Relaxed structures from a DFT study of Br on S's site in free-standing monolayer 2H-MoS2

They can include metastable forms and reference structures, such as a clean host or a free molecule. Learned potentials proposed many of the starting structures, and made any amorphous part.

A slab (BrMo36S71, charge -1), relaxed in HSE06:
108
Lattice="18.902 0 0 -9.451 16.3696 0 0 0 19" pbc="T T F"
S 9.445 1.815 7.633
S 12.591 1.812 7.625
S 15.728 1.809 7.612
S 7.871 4.545 7.636
S 11.023 4.544 7.623
S 14.178 4.545 7.621
S -1.558 4.571 7.624
S -3.143 7.286 7.618
S 0.01 7.265 7.649
S 6.297 7.272 7.636
S 9.449 7.274 7.623
S 12.604 7.276 7.617
S -4.719 10.007 7.618
S -1.569 10.004 7.629
S 1.574 9.999 7.637
S 4.719 10 7.633
S 7.872 10.002 7.623
S 11.028 10.005 7.617
S -6.287 12.732 7.618
S -3.147 12.736 7.629
S -0.002 12.731 7.633
S 3.143 12.728 7.632
S 6.289 12.726 7.625
S 9.45 12.734 7.621
S 7.856 15.444 7.612
S -7.847 15.463 7.624
S -4.729 15.474 7.648
S -1.579 15.461 7.637
S 1.568 15.456 7.632
S 4.719 15.456 7.634
S 0.015 1.827 7.737
S 3.125 1.841 7.702
S 6.292 1.82 7.65
S 1.582 4.513 7.702
S 4.721 4.544 7.658
S 3.147 7.267 7.65
Mo 17.262 2.746 9.142
Mo 9.433 16.304 9.142
Mo 3.162 0.005 9.215
Mo 4.738 2.733 9.215
Mo 7.879 2.728 9.186
Mo 11.023 2.726 9.174
Mo 14.165 2.72 9.169
Mo -3.151 5.472 9.162
Mo 0.01 5.463 9.215
Mo 3.161 5.464 9.215
Mo 6.305 5.459 9.191
Mo 9.453 5.457 9.173
Mo 12.601 5.457 9.164
Mo -4.723 8.189 9.165
Mo -1.575 8.189 9.179
Mo 1.575 8.19 9.194
Mo 4.727 8.188 9.186
Mo 7.878 8.186 9.173
Mo 11.029 8.186 9.164
Mo -6.296 10.913 9.165
Mo -3.148 10.914 9.172
Mo -0.001 10.914 9.181
Mo 3.147 10.913 9.182
Mo 6.298 10.911 9.174
Mo 9.452 10.912 9.164
Mo -7.863 13.632 9.162
Mo -4.721 13.64 9.179
Mo -1.575 13.64 9.181
Mo 1.571 13.639 9.18
Mo 4.717 13.635 9.177
Mo 7.863 13.635 9.169
Mo -3.146 16.366 9.194
Mo -0.002 16.367 9.182
Mo 3.141 16.365 9.177
Mo 6.291 16.364 9.186
Mo 1.598 2.741 9.303
S 6.321 1.815 10.744
S 9.457 1.818 10.728
S 12.597 1.817 10.723
S 15.739 1.813 10.727
S -1.601 4.547 10.72
S 11.032 4.549 10.717
S 14.177 4.549 10.707
S 7.888 4.55 10.73
S -3.156 7.279 10.718
S -0.006 7.292 10.744
S 3.157 7.295 10.745
S 6.309 7.284 10.73
S 9.458 7.279 10.716
S 12.603 7.276 10.71
S -4.726 10.003 10.715
S -1.579 10.006 10.725
S 1.573 10.011 10.735
S 4.728 10.009 10.728
S 7.881 10.007 10.717
S 11.028 10.005 10.71
S -6.3 12.725 10.718
S -3.15 12.727 10.725
S -0.002 12.731 10.729
S 3.147 12.731 10.729
S 6.297 12.728 10.722
S 9.454 12.731 10.707
S -7.889 15.437 10.719
S -4.714 15.447 10.744
S -1.569 15.454 10.734
S 1.573 15.457 10.729
S 4.715 15.454 10.726
S 7.864 15.452 10.727
S 3.206 1.809 10.782
S 1.594 4.6 10.782
S 4.745 4.558 10.757
Br 0.16 1.91 11.388

A slab (BrMo36S71, charge -2, net moment 1 μB), relaxed in HSE06:
108
Lattice="18.902 0 0 -9.451 16.3696 0 0 0 19" pbc="T T F"
S 6.289 1.821 7.638
S 9.444 1.815 7.618
S 12.595 1.812 7.61
S 15.731 1.81 7.595
S 4.717 4.541 7.646
S 7.871 4.544 7.623
S 11.023 4.545 7.607
S 14.179 4.544 7.607
S -1.56 4.571 7.609
S -3.144 7.286 7.605
S 0.009 7.262 7.637
S 3.147 7.264 7.638
S 6.296 7.272 7.623
S 9.448 7.273 7.609
S 12.605 7.275 7.603
S -4.721 10.005 7.606
S -1.568 10.002 7.616
S 1.575 9.999 7.624
S 4.72 9.998 7.618
S 7.873 10.003 7.608
S 11.027 10.007 7.604
S -6.288 12.732 7.606
S -3.148 12.738 7.617
S -0.001 12.73 7.619
S 3.148 12.729 7.617
S 6.292 12.729 7.611
S 9.45 12.734 7.608
S 7.859 15.446 7.597
S -7.847 15.461 7.611
S -4.732 15.473 7.638
S -1.578 15.462 7.624
S 1.571 15.458 7.617
S 4.723 15.457 7.615
S 0.013 1.825 7.726
S 3.118 1.841 7.694
S 1.578 4.507 7.694
Mo 17.264 2.752 9.125
Mo -3.151 5.47 9.148
Mo 12.601 5.455 9.147
Mo -4.723 8.187 9.149
Mo 11.028 8.186 9.148
Mo -6.297 10.913 9.15
Mo 9.45 10.913 9.149
Mo -7.864 13.632 9.149
Mo 9.441 16.303 9.127
Mo 3.158 0.004 9.203
Mo 9.452 -0.001 9.165
Mo 4.734 2.733 9.201
Mo 7.879 2.727 9.169
Mo 11.024 2.727 9.156
Mo 14.169 2.721 9.151
Mo 0.006 5.46 9.201
Mo 3.159 5.462 9.201
Mo 6.304 5.458 9.175
Mo 9.454 5.456 9.156
Mo -1.576 8.187 9.163
Mo 1.575 8.189 9.178
Mo 4.726 8.188 9.169
Mo 7.878 8.187 9.157
Mo -3.148 10.913 9.157
Mo 0.001 10.913 9.164
Mo 3.15 10.913 9.165
Mo 6.299 10.911 9.157
Mo -4.723 13.639 9.164
Mo -1.574 13.641 9.165
Mo 1.574 13.64 9.163
Mo 4.72 13.64 9.16
Mo 7.867 13.637 9.153
Mo -3.146 16.366 9.179
Mo 3.147 16.364 9.159
Mo 6.294 16.367 9.166
Mo 1.587 2.734 9.297
S 6.321 1.815 10.726
S 9.457 1.818 10.708
S 12.601 1.817 10.702
S 15.744 1.817 10.708
S -1.601 4.547 10.707
S 7.889 4.549 10.71
S 11.032 4.549 10.698
S 14.176 4.547 10.689
S 4.743 4.557 10.74
S -3.157 7.28 10.702
S -0.008 7.29 10.726
S 3.158 7.294 10.726
S 6.309 7.285 10.71
S 9.456 7.277 10.697
S 12.604 7.274 10.691
S -4.727 10.001 10.696
S -1.577 10.006 10.706
S 1.575 10.013 10.714
S 4.728 10.008 10.709
S 7.881 10.007 10.699
S 11.026 10.005 10.692
S -6.299 12.723 10.703
S -3.149 12.728 10.706
S 0 12.73 10.709
S 3.151 12.732 10.708
S 6.299 12.731 10.703
S 9.452 12.73 10.691
S -7.888 15.437 10.708
S -4.715 15.445 10.727
S -1.566 15.454 10.715
S 1.576 15.46 10.708
S 4.72 15.456 10.707
S 7.87 15.455 10.709
S 3.205 1.806 10.767
S 1.591 4.6 10.766
Br 0.164 1.911 11.405

A slab (BrMo36S71, charge +1), relaxed in HSE06:
108
Lattice="18.902 0 0 -9.451 16.3696 0 0 0 19" pbc="T T F"
S 3.134 1.836 7.843
S 6.295 1.822 7.804
S 9.45 1.82 7.793
S 12.605 1.821 7.802
S 15.767 1.835 7.84
S -1.582 4.524 7.841
S 1.582 4.524 7.843
S 4.723 4.546 7.813
S 7.874 4.547 7.795
S 11.025 4.547 7.793
S 14.177 4.546 7.809
S -3.151 7.269 7.801
S 0 7.255 7.813
S 3.15 7.269 7.804
S 6.3 7.273 7.795
S 9.449 7.274 7.79
S 12.599 7.273 7.792
S -4.727 10.002 7.79
S -1.576 9.997 7.793
S 1.575 9.997 7.794
S 4.726 10.002 7.793
S 7.876 10.002 7.793
S 11.024 10.003 7.792
S -6.306 12.734 7.801
S -3.156 12.734 7.793
S -0.001 12.731 7.79
S 3.155 12.734 7.794
S 6.305 12.733 7.802
S 9.45 12.733 7.809
S -7.899 15.465 7.841
S -4.743 15.47 7.813
S -1.581 15.463 7.794
S 1.579 15.463 7.794
S 4.741 15.469 7.812
S 7.898 15.465 7.841
S 0 1.818 7.931
Mo 9.45 0 9.34
Mo 12.601 0.002 9.349
Mo 7.878 2.73 9.345
Mo 11.022 2.73 9.343
Mo 6.305 5.459 9.349
Mo 9.45 5.457 9.34
Mo 12.595 5.459 9.346
Mo -1.578 8.183 9.349
Mo 4.728 8.186 9.344
Mo 7.876 8.184 9.34
Mo 11.024 8.184 9.339
Mo 14.172 8.186 9.341
Mo -3.152 10.912 9.338
Mo -0.001 10.911 9.339
Mo 3.15 10.912 9.34
Mo 6.3 10.909 9.343
Mo 9.45 10.906 9.346
Mo 12.6 10.909 9.341
Mo -4.728 13.64 9.349
Mo -1.577 13.641 9.339
Mo 1.575 13.641 9.339
Mo 4.727 13.64 9.349
Mo 3.143 0.003 9.38
Mo 6.3 0.002 9.35
Mo 15.757 0.003 9.379
Mo 1.606 2.746 9.424
Mo 4.736 2.731 9.369
Mo 14.164 2.732 9.366
Mo 17.294 2.746 9.422
Mo -0.001 5.448 9.38
Mo 3.159 5.464 9.369
Mo 15.742 5.464 9.366
Mo 1.576 8.183 9.35
Mo 7.873 13.628 9.367
Mo 11.028 13.628 9.366
Mo 9.45 16.332 9.422
S 3.198 1.817 10.936
S 6.32 1.817 10.903
S 9.451 1.817 10.891
S 12.581 1.817 10.901
S 15.702 1.818 10.933
S 7.882 4.549 10.893
S 11.019 4.549 10.892
S -1.601 4.589 10.934
S 1.598 4.589 10.936
S 4.745 4.558 10.911
S 14.156 4.559 10.908
S -3.161 7.293 10.9
S -0.002 7.287 10.905
S 3.158 7.293 10.903
S 6.306 7.28 10.893
S 9.451 7.275 10.888
S 12.596 7.28 10.89
S -4.726 10.003 10.888
S -1.576 10.007 10.889
S 1.574 10.008 10.89
S 4.724 10.004 10.891
S 7.874 9.996 10.892
S 11.027 9.996 10.89
S -6.291 12.714 10.9
S -3.148 12.729 10.889
S -0.001 12.731 10.886
S 3.146 12.729 10.89
S 6.289 12.715 10.901
S 9.451 12.708 10.908
S -7.852 15.416 10.934
S 7.85 15.417 10.934
S -4.716 15.453 10.906
S -1.572 15.457 10.89
S 1.571 15.457 10.89
S 4.714 15.454 10.905
Br -0.001 1.818 11.21

A slab (BrMo36S71, net moment 1 μB), relaxed in HSE06:
108
Lattice="18.902 0 0 -9.451 16.3696 0 0 0 19" pbc="T T F"
S 6.292 1.82 7.739
S 9.444 1.817 7.721
S 12.59 1.812 7.716
S 15.727 1.797 7.714
S 7.869 4.548 7.727
S 11.021 4.547 7.715
S 14.174 4.548 7.715
S -1.57 4.58 7.714
S -3.15 7.289 7.716
S 0.008 7.27 7.743
S 3.149 7.268 7.747
S 6.297 7.275 7.734
S 9.447 7.278 7.722
S 12.599 7.28 7.714
S -4.727 10.011 7.721
S -1.573 10.006 7.726
S 1.577 10.002 7.735
S 4.725 10.004 7.736
S 7.875 10.007 7.734
S 11.022 10.009 7.727
S -6.306 12.739 7.739
S -3.155 12.738 7.729
S -0.001 12.732 7.728
S 3.153 12.731 7.735
S 6.307 12.736 7.747
S -1.583 15.462 7.729
S 1.574 15.457 7.726
S 4.735 15.456 7.743
S 3.126 1.834 7.789
S 1.583 4.519 7.789
S 4.719 4.545 7.751
S 9.45 12.738 7.751
S -7.901 15.473 7.789
S -4.743 15.47 7.75
S 7.904 15.467 7.789
S 0.008 1.814 7.859
Mo 17.259 2.77 9.23
Mo 3.15 0 9.324
Mo 6.301 0 9.286
Mo 9.449 0 9.272
Mo 12.596 0 9.275
Mo 4.738 2.73 9.306
Mo 7.878 2.728 9.276
Mo 11.021 2.728 9.265
Mo 14.159 2.725 9.262
Mo -3.156 5.474 9.262
Mo 0.005 5.462 9.305
Mo 3.158 5.462 9.311
Mo 6.304 5.458 9.285
Mo 9.451 5.457 9.268
Mo 12.597 5.459 9.259
Mo -4.728 8.19 9.265
Mo -1.578 8.19 9.275
Mo 1.575 8.19 9.289
Mo 4.727 8.186 9.286
Mo 7.877 8.184 9.277
Mo 11.026 8.185 9.268
Mo -6.3 10.911 9.275
Mo -3.151 10.915 9.272
Mo -0.001 10.915 9.277
Mo 3.149 10.914 9.283
Mo 6.3 10.91 9.286
Mo 9.451 10.909 9.285
Mo -4.726 13.641 9.286
Mo -1.577 13.642 9.275
Mo 1.573 13.641 9.277
Mo 4.721 13.639 9.29
Mo 7.876 13.631 9.311
Mo 11.031 13.629 9.306
Mo 6.299 16.362 9.306
Mo 1.603 2.739 9.38
Mo 9.457 16.339 9.381
S 6.323 1.816 10.837
S 9.455 1.819 10.818
S 12.591 1.823 10.817
S 15.73 1.837 10.822
S 7.886 4.548 10.823
S 11.028 4.548 10.811
S -1.601 4.558 10.823
S 4.745 4.555 10.85
S 14.169 4.551 10.803
S -3.159 7.282 10.817
S -0.007 7.291 10.837
S 3.156 7.293 10.842
S 6.307 7.278 10.83
S 9.456 7.273 10.818
S 12.601 7.273 10.811
S -4.724 10 10.818
S -1.579 10.007 10.822
S 1.571 10.011 10.832
S 4.724 10.004 10.832
S 7.877 9.996 10.83
S 11.031 9.994 10.823
S -6.287 12.714 10.837
S -3.146 12.728 10.825
S -0.003 12.734 10.824
S 3.142 12.732 10.832
S 6.288 12.718 10.842
S -4.709 15.451 10.846
S -1.57 15.458 10.825
S 1.57 15.462 10.822
S 4.709 15.459 10.837
S 3.208 1.816 10.878
S 1.586 4.594 10.873
S 9.454 12.71 10.85
S -7.844 15.411 10.878
S 7.841 15.426 10.873
Br 0.115 1.751 11.286

A slab (BrMo36S71, charge -1, net moment 2 μB), relaxed in HSE06:
108
Lattice="18.902 0 0 -9.451 16.3696 0 0 0 19" pbc="T T F"
S 3.17 1.794 7.69
S 6.308 1.808 7.69
S 9.454 1.814 7.693
S 12.603 1.815 7.703
S 15.754 1.815 7.738
S 4.721 4.544 7.691
S 7.876 4.544 7.688
S 11.029 4.546 7.696
S 14.181 4.55 7.712
S -1.585 4.556 7.726
S 1.565 4.577 7.69
S -3.149 7.28 7.712
S -0.007 7.279 7.713
S 3.145 7.287 7.691
S 6.299 7.277 7.688
S 9.452 7.276 7.692
S 12.604 7.277 7.701
S -4.722 10.006 7.705
S -1.575 10.007 7.706
S 1.572 10.009 7.699
S 4.723 10.008 7.694
S 7.877 10.006 7.697
S 11.029 10.005 7.702
S -6.297 12.731 7.714
S -3.148 12.731 7.706
S 0.001 12.732 7.702
S 3.15 12.735 7.702
S 6.299 12.735 7.705
S 9.456 12.734 7.714
S -7.877 15.449 7.731
S -4.727 15.453 7.713
S -1.573 15.455 7.699
S 1.578 15.458 7.701
S 4.733 15.463 7.716
S 7.878 15.463 7.742
S -0.016 1.809 7.819
Mo 4.739 2.719 9.236
Mo 7.879 2.726 9.237
Mo 11.021 2.727 9.243
Mo 1.642 2.768 9.212
Mo 3.148 5.473 9.237
Mo 6.301 5.457 9.232
Mo 9.449 5.455 9.237
Mo 12.598 5.46 9.249
Mo 1.575 8.195 9.248
Mo 4.725 8.188 9.238
Mo 7.874 8.183 9.238
Mo 11.025 8.184 9.244
Mo 3.148 10.915 9.246
Mo 6.297 10.909 9.245
Mo 1.574 13.641 9.249
Mo -3.142 16.365 9.248
Mo 0.001 16.367 9.245
Mo 14.16 2.731 9.26
Mo 17.279 2.791 9.297
Mo -3.155 5.472 9.27
Mo -0.008 5.473 9.273
Mo -4.727 8.19 9.253
Mo -1.575 8.197 9.258
Mo -6.297 10.908 9.253
Mo -3.147 10.915 9.254
Mo 0.001 10.917 9.251
Mo 9.452 10.907 9.25
Mo -7.866 13.629 9.272
Mo -4.716 13.635 9.259
Mo -1.572 13.64 9.251
Mo 4.719 13.639 9.255
Mo 7.871 13.625 9.263
Mo 9.477 16.298 9.306
Mo -6.292 16.354 9.274
Mo 3.145 16.365 9.254
Mo 6.289 16.36 9.284
S 3.167 1.829 10.794
S 6.308 1.819 10.789
S 9.448 1.819 10.789
S 12.584 1.818 10.799
S 15.707 1.831 10.819
S 4.727 4.547 10.775
S 7.872 4.547 10.782
S 11.018 4.547 10.789
S -1.587 4.597 10.841
S 1.591 4.558 10.795
S 14.162 4.554 10.805
S -3.156 7.294 10.808
S 0.004 7.295 10.807
S 3.154 7.282 10.79
S 6.299 7.272 10.782
S 9.446 7.272 10.786
S 12.596 7.277 10.795
S -4.724 10.004 10.801
S -1.572 10.013 10.804
S 1.578 10.009 10.797
S 4.724 10 10.79
S 7.872 9.996 10.79
S 11.026 9.997 10.796
S -6.287 12.717 10.809
S -3.141 12.73 10.804
S 0.002 12.733 10.799
S 3.145 12.728 10.799
S 6.291 12.716 10.801
S 9.45 12.714 10.808
S -7.838 15.423 10.843
S 7.86 15.413 10.824
S -4.706 15.454 10.807
S -1.569 15.46 10.796
S 1.569 15.458 10.798
S 4.708 15.45 10.813
Br -0.094 1.754 11.312

A slab (BrMo36S71, charge +1), relaxed in rev-vdW-DF2:
108
Lattice="19.0201 0 0 -9.5101 16.4719 0 0 0 19" pbc="T T F"
S 3.155 1.847 7.82
S 6.335 1.834 7.783
S 9.51 1.832 7.771
S 12.685 1.834 7.78
S 15.866 1.847 7.817
S -1.592 4.555 7.818
S 1.591 4.554 7.819
S 4.754 4.575 7.79
S 7.925 4.576 7.772
S 11.095 4.577 7.771
S 14.265 4.576 7.787
S -3.171 7.316 7.781
S 0 7.302 7.791
S 3.171 7.315 7.782
S 6.341 7.319 7.772
S 9.51 7.321 7.768
S 12.678 7.32 7.771
S -4.757 10.066 7.771
S -1.586 10.061 7.774
S 1.585 10.06 7.774
S 4.757 10.065 7.771
S 7.927 10.065 7.771
S 11.094 10.066 7.772
S -6.345 12.814 7.782
S -3.176 12.814 7.775
S -0.001 12.812 7.771
S 3.175 12.814 7.773
S 6.346 12.814 7.78
S 9.51 12.812 7.789
S -7.946 15.563 7.82
S -4.771 15.567 7.793
S -1.59 15.56 7.775
S 1.59 15.56 7.773
S 4.772 15.566 7.79
S 7.949 15.562 7.818
S 0 1.831 7.909
Mo 9.51 0.001 9.34
Mo 12.681 0.003 9.347
Mo 7.928 2.748 9.343
Mo 11.092 2.748 9.341
Mo 6.346 5.494 9.347
Mo 9.51 5.492 9.339
Mo 12.674 5.494 9.345
Mo -1.587 8.234 9.349
Mo 1.587 8.234 9.349
Mo 4.759 8.237 9.342
Mo 7.926 8.235 9.339
Mo 11.093 8.235 9.338
Mo 14.261 8.237 9.342
Mo -3.172 10.98 9.34
Mo 0 10.98 9.339
Mo 3.172 10.981 9.339
Mo 6.341 10.977 9.341
Mo 9.51 10.975 9.346
Mo 12.679 10.977 9.343
Mo -1.586 13.727 9.34
Mo 1.586 13.727 9.338
Mo 4.758 13.726 9.348
Mo 3.164 0.005 9.379
Mo 6.34 0.003 9.35
Mo 15.858 0.004 9.375
Mo 1.617 2.764 9.421
Mo 4.767 2.751 9.368
Mo 14.253 2.751 9.364
Mo 17.403 2.764 9.419
Mo 0 5.483 9.377
Mo 3.18 5.499 9.367
Mo 15.839 5.499 9.365
Mo -4.758 13.726 9.35
Mo 7.924 13.714 9.366
Mo 11.097 13.713 9.367
Mo 9.511 16.436 9.421
S 6.36 1.83 10.922
S 9.511 1.83 10.909
S 12.661 1.83 10.919
S 4.776 4.588 10.929
S 7.932 4.578 10.911
S 11.088 4.578 10.91
S 14.244 4.588 10.927
S -3.18 7.338 10.92
S 0 7.332 10.925
S 3.18 7.339 10.921
S 6.346 7.326 10.911
S 9.51 7.321 10.907
S 12.674 7.325 10.91
S -4.755 10.066 10.91
S -1.585 10.07 10.91
S 1.586 10.071 10.91
S 4.755 10.067 10.909
S 7.924 10.059 10.911
S 11.096 10.059 10.911
S -6.331 12.794 10.921
S -3.167 12.809 10.911
S 0.001 12.812 10.906
S 3.168 12.81 10.909
S 6.33 12.795 10.919
S 9.509 12.787 10.929
S -4.745 15.552 10.927
S -1.581 15.555 10.911
S 1.583 15.555 10.909
S 4.747 15.552 10.923
S 3.219 1.832 10.954
S 15.8 1.831 10.951
S -1.611 4.618 10.951
S 1.609 4.618 10.952
S -7.901 15.514 10.953
S 7.902 15.515 10.952
Br -0.001 1.831 11.232

A slab (BrMo36S71, net moment 1 μB), relaxed in rev-vdW-DF2:
108
Lattice="19.0201 0 0 -9.5101 16.4719 0 0 0 19" pbc="T T F"
S 3.183 1.827 7.711
S 6.347 1.827 7.707
S 9.515 1.828 7.71
S 12.687 1.83 7.727
S 1.588 4.587 7.712
S 4.758 4.577 7.706
S 7.93 4.576 7.704
S 11.1 4.575 7.715
S 14.271 4.571 7.737
S -3.168 7.31 7.73
S -0.005 7.307 7.729
S 3.17 7.328 7.706
S 6.343 7.325 7.704
S 9.514 7.323 7.709
S 12.683 7.319 7.719
S -4.755 10.066 7.72
S -1.587 10.062 7.719
S 1.583 10.066 7.713
S 4.756 10.071 7.71
S 7.927 10.071 7.715
S 11.095 10.07 7.719
S -6.348 12.819 7.73
S -3.174 12.812 7.719
S 0 12.811 7.715
S 3.174 12.816 7.717
S 6.344 12.818 7.727
S 9.509 12.819 7.737
S -4.769 15.56 7.728
S -1.586 15.555 7.713
S 1.591 15.558 7.717
S 4.77 15.565 7.739
S -0.011 1.824 7.846
S 15.868 1.841 7.771
S -1.591 4.545 7.769
S -7.955 15.568 7.769
S 7.944 15.568 7.771
Mo 3.168 0.008 9.308
Mo 6.342 0.001 9.282
Mo 9.51 0 9.28
Mo 12.678 -0.001 9.295
Mo 15.849 0 9.331
Mo 4.77 2.745 9.276
Mo 7.929 2.746 9.274
Mo 11.092 2.745 9.284
Mo 14.253 2.745 9.313
Mo 1.642 2.776 9.262
Mo 0.005 5.484 9.308
Mo 3.178 5.503 9.276
Mo 6.346 5.494 9.27
Mo 9.511 5.491 9.276
Mo 12.677 5.491 9.291
Mo 15.843 5.493 9.314
Mo -4.756 8.236 9.289
Mo -1.583 8.237 9.293
Mo 1.587 8.237 9.282
Mo 4.758 8.239 9.274
Mo 7.926 8.237 9.276
Mo 11.095 8.236 9.283
Mo -6.34 10.98 9.289
Mo -3.169 10.982 9.287
Mo 0 10.981 9.283
Mo 3.17 10.981 9.28
Mo 6.338 10.978 9.284
Mo 9.509 10.978 9.291
Mo -4.753 13.727 9.293
Mo -1.585 13.727 9.283
Mo 1.585 13.726 9.283
Mo 4.754 13.725 9.295
Mo 7.919 13.716 9.313
Mo 11.093 13.72 9.314
Mo 17.4 2.748 9.381
Mo 9.495 16.441 9.381
S 6.35 1.833 10.847
S 9.505 1.83 10.847
S 4.766 4.582 10.838
S 7.925 4.577 10.841
S 3.178 7.328 10.847
S 6.342 7.32 10.841
S 9.507 7.319 10.846
S 1.586 10.066 10.849
S 4.753 10.062 10.847
S -1.584 15.558 10.849
S 3.194 1.848 10.86
S 12.657 1.827 10.866
S 15.793 1.825 10.908
S -1.597 4.617 10.895
S 1.613 4.586 10.858
S 11.086 4.576 10.851
S 14.247 4.584 10.875
S -3.174 7.336 10.865
S 0.007 7.327 10.86
S 12.675 7.324 10.855
S -4.754 10.067 10.855
S -1.582 10.071 10.856
S 7.921 10.058 10.851
S 11.095 10.061 10.855
S -6.329 12.801 10.865
S -3.164 12.811 10.856
S 0 12.811 10.85
S 3.164 12.806 10.853
S 6.326 12.793 10.866
S 9.508 12.792 10.875
S -7.895 15.526 10.895
S 4.738 15.547 10.875
S 7.892 15.51 10.908
S -4.746 15.56 10.86
S 1.577 15.554 10.854
Br -0.097 1.775 11.296

A slab (BrMo36S71, charge -1, net moment 2 μB), relaxed in r2SCAN+rVV10:
108
Lattice="19.0338 0 0 -9.5169 16.4837 0 0 0 19" pbc="T T F"
S 3.183 1.828 7.738
S 6.348 1.828 7.723
S 9.519 1.828 7.718
S 12.689 1.828 7.725
S 15.855 1.828 7.742
S -1.586 4.587 7.741
S 1.589 4.589 7.738
S 4.758 4.579 7.726
S 7.932 4.578 7.715
S 11.106 4.578 7.716
S 14.279 4.578 7.728
S -3.168 7.33 7.725
S 0.001 7.324 7.733
S 3.172 7.331 7.723
S 6.345 7.327 7.716
S 9.519 7.327 7.713
S 12.693 7.327 7.717
S -4.754 10.076 7.718
S -1.583 10.076 7.721
S 1.586 10.076 7.721
S 4.757 10.076 7.718
S 7.932 10.076 7.717
S 11.105 10.076 7.717
S -6.34 12.822 7.725
S -3.168 12.822 7.721
S 0.002 12.821 7.721
S 3.171 12.822 7.722
S 6.342 12.822 7.725
S 9.518 12.824 7.728
S -7.924 15.564 7.742
S -4.759 15.57 7.733
S -1.584 15.566 7.721
S 1.587 15.566 7.722
S 4.762 15.57 7.734
S 7.926 15.564 7.743
S 0 1.832 7.85
Mo 4.772 2.747 9.285
Mo 7.937 2.748 9.272
Mo 11.1 2.748 9.273
Mo 14.265 2.746 9.287
Mo 1.657 2.788 9.298
Mo 17.381 2.787 9.305
Mo -3.175 5.506 9.288
Mo 0.002 5.506 9.302
Mo 3.179 5.506 9.285
Mo 6.35 5.497 9.272
Mo 9.519 5.495 9.269
Mo 12.688 5.497 9.274
Mo -4.759 8.247 9.273
Mo 4.762 8.247 9.273
Mo 7.932 8.243 9.269
Mo 11.105 8.243 9.269
Mo -1.582 8.252 9.281
Mo 1.585 8.252 9.28
Mo -6.34 10.986 9.273
Mo -3.168 10.991 9.276
Mo 0.001 10.992 9.277
Mo 3.171 10.991 9.276
Mo 6.343 10.986 9.274
Mo 9.519 10.986 9.274
Mo -7.922 13.728 9.288
Mo -4.748 13.735 9.281
Mo -1.583 13.736 9.277
Mo 1.586 13.736 9.277
Mo 4.751 13.735 9.282
Mo 7.925 13.727 9.288
Mo 9.518 16.406 9.307
Mo -6.333 16.479 9.303
Mo -3.164 16.478 9.28
Mo 0.001 16.482 9.276
Mo 3.167 16.478 9.282
Mo 6.336 16.478 9.305
S 6.361 1.83 10.833
S 9.518 1.832 10.829
S 12.675 1.83 10.835
S 4.772 4.586 10.833
S 7.936 4.581 10.825
S 11.101 4.581 10.826
S 14.265 4.586 10.835
S -3.176 7.341 10.835
S 0.002 7.343 10.842
S 3.179 7.341 10.834
S 6.349 7.329 10.825
S 9.518 7.327 10.823
S 12.688 7.329 10.826
S -4.756 10.074 10.829
S -1.584 10.081 10.834
S 1.587 10.08 10.834
S 4.759 10.074 10.829
S 7.932 10.07 10.826
S 11.105 10.07 10.826
S -6.333 12.81 10.835
S -3.165 12.818 10.834
S 0.001 12.821 10.833
S 3.167 12.818 10.835
S 6.336 12.809 10.835
S 9.518 12.808 10.835
S -4.742 15.561 10.842
S -1.579 15.565 10.834
S 1.581 15.565 10.835
S 4.744 15.56 10.844
S 3.212 1.835 10.854
S 15.823 1.834 10.857
S -1.605 4.613 10.857
S 1.609 4.611 10.854
S -7.91 15.534 10.857
S 7.913 15.532 10.858
Br -0.004 1.827 11.287
